Relaxed structures from a DFT study of Ru at the Σ11 (113)[1-10] symmetric tilt grain boundary in fcc Rh

They can include metastable forms and reference structures, such as a clean host or a free molecule. Learned potentials proposed many of the starting structures, and made any amorphous part.

A slab (Rh167Ru), relaxed in r2SCAN with the first 21 atoms held:
168
Lattice="9.4061 4.4566 0 0 8.9132 0 0 0 39.15" pbc="T T F"
Rh 1.341 5.662 18.885
Rh 4.028 5.662 18.885
Rh 6.716 5.662 18.885
Rh 9.403 5.662 18.885
Rh 2.685 10.119 18.885
Rh 5.372 10.119 18.885
Rh 8.059 10.119 18.885
Rh 1.341 3.236 20.149
Rh 4.028 3.236 20.149
Rh 6.716 3.236 20.149
Rh 2.685 7.693 20.149
Rh 5.372 7.693 20.149
Rh 8.059 7.693 20.149
Rh 9.403 12.149 20.149
Rh 1.341 5.663 21.413
Rh 4.028 5.664 21.413
Rh 6.716 5.664 21.413
Rh 9.403 5.664 21.413
Rh 2.685 10.12 21.413
Rh 5.372 10.12 21.413
Rh 8.059 10.12 21.413
Rh 1.339 5.7 6.474
Rh 4.027 5.7 6.474
Rh 6.714 5.7 6.475
Rh 9.402 5.7 6.475
Rh 2.683 10.157 6.474
Rh 5.371 10.157 6.474
Rh 8.058 10.157 6.474
Rh 1.341 3.255 7.437
Rh 4.029 3.255 7.438
Rh 6.716 3.255 7.438
Rh 2.685 7.712 7.438
Rh 5.372 7.712 7.438
Rh 8.06 7.712 7.438
Rh 9.403 12.168 7.437
Rh 1.34 0.79 8.644
Rh 2.684 5.247 8.644
Rh 5.372 5.247 8.644
Rh 8.059 5.247 8.644
Rh 4.028 9.704 8.644
Rh 6.715 9.704 8.644
Rh 9.403 9.704 8.644
Rh 2.684 2.835 9.774
Rh 5.371 2.835 9.774
Rh 1.34 7.292 9.774
Rh 4.027 7.292 9.774
Rh 6.715 7.292 9.774
Rh 9.402 7.292 9.774
Rh 8.059 11.748 9.774
Rh 1.341 4.864 10.91
Rh 4.028 4.864 10.91
Rh 6.716 4.864 10.91
Rh 9.403 4.864 10.91
Rh 2.685 9.321 10.91
Rh 5.372 9.321 10.91
Rh 8.059 9.321 10.91
Rh 1.34 2.433 12.05
Rh 4.027 2.433 12.05
Rh 2.683 6.889 12.05
Rh 5.371 6.889 12.05
Rh 8.058 6.889 12.05
Rh 6.715 11.346 12.05
Rh 9.402 11.346 12.05
Rh 2.683 4.458 13.215
Rh 5.37 4.458 13.215
Rh 8.058 4.458 13.215
Rh 1.339 8.914 13.215
Rh 4.027 8.914 13.215
Rh 6.714 8.914 13.215
Rh 9.402 8.914 13.215
Rh 1.339 6.482 14.35
Rh 4.027 6.482 14.35
Rh 6.714 6.482 14.35
Rh 5.37 10.939 14.35
Rh 8.058 10.939 14.35
Rh 2.683 2.026 14.35
Rh 9.402 6.482 14.35
Rh 1.34 4.048 15.503
Rh 4.027 4.048 15.503
Rh 6.715 4.048 15.503
Rh 2.684 8.505 15.503
Rh 5.371 8.505 15.503
Rh 8.058 8.505 15.503
Rh 9.402 12.961 15.503
Rh 1.34 1.623 16.641
Rh 2.684 6.08 16.641
Rh 5.371 6.08 16.641
Rh 8.059 6.08 16.641
Rh 4.027 10.536 16.641
Rh 6.715 10.536 16.641
Rh 9.402 10.536 16.641
Rh 2.683 3.644 17.82
Rh 5.371 3.643 17.821
Rh 1.34 8.1 17.821
Rh 4.027 8.1 17.821
Rh 6.715 8.1 17.821
Rh 9.402 8.1 17.82
Rh 8.059 12.557 17.821
Rh 2.683 3.645 22.474
Rh 5.371 3.645 22.474
Rh 1.34 8.102 22.474
Rh 4.026 8.101 22.473
Rh 6.714 8.102 22.474
Rh 9.402 8.102 22.474
Rh 8.059 12.558 22.473
Rh 1.34 1.625 23.657
Rh 2.683 6.083 23.657
Rh 5.37 6.082 23.655
Rh 8.058 6.081 23.656
Rh 4.028 10.538 23.656
Rh 6.716 10.539 23.655
Rh 9.403 10.539 23.657
Rh 1.34 4.052 24.798
Rh 4.027 4.052 24.798
Rh 6.712 4.051 24.793
Rh 2.684 8.509 24.801
Rh 5.373 8.508 24.793
Rh 8.059 8.508 24.798
Rh 9.402 12.965 24.801
Rh 2.684 2.027 25.938
Rh 1.339 6.485 25.938
Rh 4.027 6.485 25.938
Rh 6.714 6.483 25.937
Rh 9.401 6.484 25.938
Rh 5.371 10.94 25.937
Rh 8.058 10.942 25.938
Rh 2.685 4.461 27.099
Rh 5.372 4.459 27.098
Rh 8.056 4.459 27.095
Rh 1.339 8.918 27.102
Rh 4.029 8.915 27.094
Rh 6.713 8.915 27.098
Rh 9.4 8.918 27.099
Rh 1.34 2.438 28.236
Rh 4.028 2.433 28.242
Rh 2.685 6.894 28.244
Rh 5.372 6.893 28.244
Rh 8.058 6.89 28.242
Rh 6.715 11.349 28.244
Rh 9.401 11.351 28.244
Rh 0.004 0.41 29.391
Rh 1.34 4.859 29.367
Rh 4.031 4.867 29.372
Rh 6.719 4.862 29.376
Rh 2.676 9.323 29.391
Rh 5.367 9.319 29.376
Rh 8.055 9.324 29.372
Rh 2.682 2.818 30.503
Rh 5.372 2.82 30.511
Rh 1.34 7.269 30.514
Rh 4.028 7.271 30.515
Rh 6.713 7.277 30.511
Rh 9.404 7.275 30.503
Rh 8.057 11.728 30.515
Ru 1.341 0.803 31.66
Rh 0.008 5.269 31.7
Rh 2.674 5.269 31.7
Rh 5.362 5.283 31.712
Rh 8.08 5.289 31.714
Rh 4.008 9.746 31.714
Rh 6.726 9.739 31.712
Rh 1.339 3.196 32.682
Rh 4.027 3.269 32.681
Rh 6.715 3.285 32.676
Rh 5.369 7.742 32.676
Rh 8.057 7.725 32.68
Rh 0.005 7.756 32.677
Rh 2.674 7.756 32.677

A slab (Rh167Ru), relaxed in r2SCAN with the first 21 atoms held:
168
Lattice="9.4061 4.4566 0 0 8.9132 0 0 0 39.15" pbc="T T F"
Rh 1.341 5.662 18.885
Rh 4.028 5.662 18.885
Rh 6.716 5.662 18.885
Rh 9.403 5.662 18.885
Rh 2.685 10.119 18.885
Rh 5.372 10.119 18.885
Rh 8.059 10.119 18.885
Rh 1.341 3.236 20.149
Rh 4.028 3.236 20.149
Rh 6.716 3.236 20.149
Rh 2.685 7.693 20.149
Rh 5.372 7.693 20.149
Rh 8.059 7.693 20.149
Rh 9.403 12.149 20.149
Rh 1.341 5.663 21.413
Rh 4.028 5.664 21.413
Rh 6.716 5.664 21.413
Rh 9.403 5.664 21.413
Rh 2.685 10.12 21.413
Rh 5.372 10.12 21.413
Rh 8.059 10.12 21.413
Rh 1.34 5.7 6.471
Rh 4.027 5.7 6.472
Rh 6.714 5.7 6.472
Rh 9.402 5.7 6.471
Rh 2.683 10.156 6.471
Rh 5.371 10.156 6.471
Rh 8.058 10.156 6.471
Rh 1.341 3.255 7.434
Rh 4.029 3.255 7.434
Rh 6.716 3.255 7.434
Rh 2.685 7.712 7.434
Rh 5.372 7.712 7.434
Rh 8.06 7.712 7.434
Rh 9.403 12.168 7.434
Rh 1.34 0.79 8.642
Rh 2.684 5.247 8.642
Rh 5.372 5.247 8.642
Rh 8.059 5.247 8.642
Rh 4.028 9.704 8.642
Rh 6.715 9.704 8.642
Rh 9.403 9.704 8.642
Rh 2.684 2.835 9.771
Rh 5.371 2.835 9.771
Rh 1.34 7.292 9.771
Rh 4.028 7.292 9.771
Rh 6.715 7.292 9.771
Rh 9.402 7.292 9.771
Rh 8.059 11.748 9.771
Rh 1.341 4.864 10.908
Rh 4.028 4.864 10.908
Rh 6.716 4.864 10.908
Rh 9.403 4.864 10.908
Rh 2.685 9.32 10.908
Rh 5.372 9.32 10.908
Rh 8.059 9.32 10.908
Rh 1.34 2.433 12.049
Rh 4.027 2.433 12.049
Rh 2.683 6.889 12.049
Rh 5.371 6.889 12.049
Rh 8.058 6.889 12.049
Rh 6.715 11.346 12.049
Rh 9.402 11.346 12.049
Rh 2.683 4.458 13.214
Rh 5.371 4.458 13.214
Rh 8.058 4.458 13.214
Rh 1.339 8.914 13.214
Rh 4.027 8.914 13.214
Rh 6.714 8.914 13.214
Rh 9.402 8.914 13.214
Rh 2.683 2.026 14.349
Rh 1.339 6.482 14.349
Rh 4.027 6.482 14.349
Rh 6.714 6.482 14.349
Rh 9.402 6.482 14.349
Rh 5.371 10.939 14.349
Rh 8.058 10.939 14.349
Rh 1.34 4.048 15.502
Rh 4.027 4.048 15.502
Rh 6.715 4.048 15.502
Rh 2.684 8.505 15.502
Rh 5.371 8.505 15.502
Rh 8.059 8.505 15.502
Rh 9.402 12.961 15.502
Rh 1.34 1.623 16.64
Rh 2.684 6.08 16.64
Rh 5.371 6.08 16.64
Rh 8.059 6.08 16.64
Rh 4.027 10.536 16.64
Rh 6.715 10.536 16.64
Rh 9.402 10.536 16.64
Rh 2.684 3.644 17.82
Rh 5.371 3.644 17.82
Rh 1.34 8.1 17.82
Rh 4.027 8.1 17.82
Rh 6.715 8.1 17.82
Rh 9.402 8.1 17.82
Rh 8.059 12.557 17.82
Rh 2.683 3.645 22.474
Rh 5.371 3.645 22.474
Rh 1.34 8.102 22.475
Rh 4.027 8.102 22.475
Rh 6.714 8.102 22.474
Rh 9.402 8.102 22.474
Rh 8.058 12.558 22.474
Rh 1.34 1.625 23.656
Rh 2.684 6.082 23.657
Rh 5.372 6.082 23.657
Rh 8.059 6.082 23.656
Rh 4.027 10.539 23.656
Rh 6.714 10.539 23.657
Rh 9.402 10.539 23.657
Rh 1.34 4.052 24.799
Rh 4.027 4.052 24.799
Rh 6.716 4.052 24.8
Rh 2.683 8.509 24.801
Rh 5.37 8.508 24.8
Rh 8.059 8.508 24.799
Rh 9.403 12.965 24.801
Rh 2.684 2.027 25.938
Rh 1.339 6.484 25.94
Rh 4.026 6.484 25.939
Rh 6.711 6.483 25.933
Rh 9.401 6.484 25.938
Rh 5.373 10.94 25.933
Rh 8.058 10.941 25.939
Rh 2.684 4.459 27.1
Rh 5.371 4.459 27.098
Rh 8.058 4.461 27.101
Rh 1.339 8.917 27.104
Rh 4.027 8.917 27.102
Rh 6.715 8.915 27.098
Rh 9.401 8.915 27.1
Rh 1.341 2.436 28.242
Rh 4.032 2.434 28.237
Rh 2.685 6.894 28.248
Rh 5.372 6.889 28.245
Rh 8.054 6.891 28.238
Rh 6.715 11.345 28.245
Rh 9.401 11.35 28.248
Rh -0.001 0.409 29.381
Rh 1.34 4.864 29.368
Rh 4.026 4.863 29.377
Rh 6.715 4.865 29.377
Rh 2.681 9.322 29.381
Rh 5.372 9.322 29.378
Rh 8.061 9.32 29.377
Rh 2.687 2.822 30.512
Rh 5.372 2.817 30.508
Rh 1.34 7.27 30.506
Rh 4.032 7.28 30.509
Rh 6.713 7.274 30.508
Rh 9.4 7.279 30.512
Rh 8.055 11.737 30.509
Rh 0.019 5.273 31.738
Rh 2.664 5.272 31.738
Rh 5.362 5.277 31.715
Rh 8.055 5.278 31.72
Rh 4.034 9.734 31.72
Rh 6.726 9.734 31.715
Rh 1.341 0.866 31.776
Ru 1.339 3.272 32.62
Rh 4.006 3.263 32.683
Rh 6.715 3.27 32.68
Rh 0.001 7.733 32.673
Rh 2.677 7.733 32.673
Rh 5.37 7.726 32.681
Rh 8.078 7.72 32.683
